Relaxed point defects in NiRu (Pmmn)

Each is one defect in a periodic cell, named by the atoms that it adds and removes. Nearby atoms may have rearranged, and its site needn't be the most stable one. Unless it was free, the lattice is the bulk crystal's, which may come from another functional.

One Ni vacancy (Ni47Ru48, net moment 1.2 μB), relaxed in r2SCAN:
95
Lattice="7.8903 7.249 0 0 -7.249 -10.1708 -15.7806 -14.4981 -20.3417" pbc="T T T"
Ru -13.812 -19.051 -28.61
Ru -12.501 -17.238 -27.351
Ru -7.233 -13.592 -27.343
Ni -11.188 -15.408 -26.007
Ni -5.916 -11.78 -26.001
Ni -12.494 -17.218 -24.854
Ni -9.867 -13.592 -24.852
Ni -7.233 -13.592 -24.862
Ni -15.123 -17.218 -24.848
Ru -13.808 -15.409 -23.508
Ru -11.177 -15.406 -23.513
Ru -8.548 -11.777 -23.513
Ru -5.918 -11.777 -23.513
Ru -9.86 -13.592 -22.252
Ru -7.233 -13.592 -22.259
Ru -4.603 -9.967 -22.253
Ru -12.502 -13.592 -22.242
Ru -7.233 -9.959 -22.243
Ni -11.176 -11.78 -20.918
Ni -8.544 -11.778 -20.916
Ni -5.922 -11.778 -20.916
Ni -3.286 -8.155 -20.918
Ni -5.933 -8.122 -20.896
Ni -12.461 -13.592 -19.767
Ni -9.84 -13.592 -19.766
Ni -7.233 -13.592 -19.763
Ni -9.861 -9.962 -19.769
Ni -7.233 -9.955 -19.767
Ni -4.605 -9.962 -19.769
Ru -11.17 -11.78 -18.435
Ru -8.544 -11.775 -18.427
Ru -5.921 -11.775 -18.427
Ru -3.28 -8.155 -18.435
Ru -8.544 -8.132 -18.439
Ru -5.921 -8.132 -18.439
Ru -7.233 -9.96 -17.171
Ru -9.855 -9.946 -17.18
Ru -4.611 -9.946 -17.18
Ru -4.602 -6.343 -17.177
Ru -1.969 -6.343 -17.169
Ru 0.658 -6.343 -17.158
Ni -8.549 -8.154 -15.83
Ni -5.916 -8.154 -15.83
Ni -3.278 -8.159 -15.836
Ni -3.278 -4.527 -15.836
Ni -0.658 -4.526 -15.831
Ni 1.973 -4.526 -15.831
Ni -9.862 -9.966 -14.683
Ni -7.233 -9.966 -14.677
Ni -4.604 -9.966 -14.683
Ni -4.599 -6.343 -14.681
Ni -1.974 -6.343 -14.679
Ni 0.658 -6.343 -14.661
Ru -8.548 -8.158 -13.342
Ru -5.918 -8.158 -13.342
Ru -3.289 -8.157 -13.342
Ru -3.289 -4.529 -13.342
Ru -0.658 -4.526 -13.337
Ru 1.973 -4.526 -13.337
Ru -4.605 -6.343 -12.081
Ru -1.963 -6.343 -12.072
Ru 0.658 -6.343 -12.096
Ru -1.973 -2.719 -12.082
Ru 0.658 -2.727 -12.072
Ru 3.288 -2.719 -12.082
Ni -0.642 -4.564 -10.726
Ni 1.957 -4.564 -10.726
Ni -3.289 -4.53 -10.747
Ni -0.654 -0.908 -10.745
Ni 1.969 -0.908 -10.745
Ni 4.601 -0.906 -10.747
Ni -4.626 -6.343 -9.595
Ni -2.004 -6.343 -9.596
Ni -1.97 -2.724 -9.598
Ni 0.658 -2.731 -9.596
Ni 3.285 -2.724 -9.598
Ru -0.654 -4.553 -8.268
Ru -3.295 -4.531 -8.264
Ru -0.654 -0.911 -8.256
Ru 1.969 -0.911 -8.256
Ru 4.595 -0.906 -8.264
Ru -1.964 -2.74 -7.009
Ru 0.658 -2.725 -7
Ru 3.284 0.906 -6.999
Ru 5.917 0.906 -7.006
Ni -0.658 -0.911 -5.66
Ni 1.973 -0.911 -5.66
Ni 4.593 2.722 -5.665
Ni 7.232 2.718 -5.659
Ni -1.972 -2.72 -4.512
Ni 3.289 0.906 -4.508
Ru -0.658 -0.911 -3.166
Ru 4.604 2.72 -3.171
Ru 5.918 4.531 -1.911
Ni 7.248 6.376 -0.555
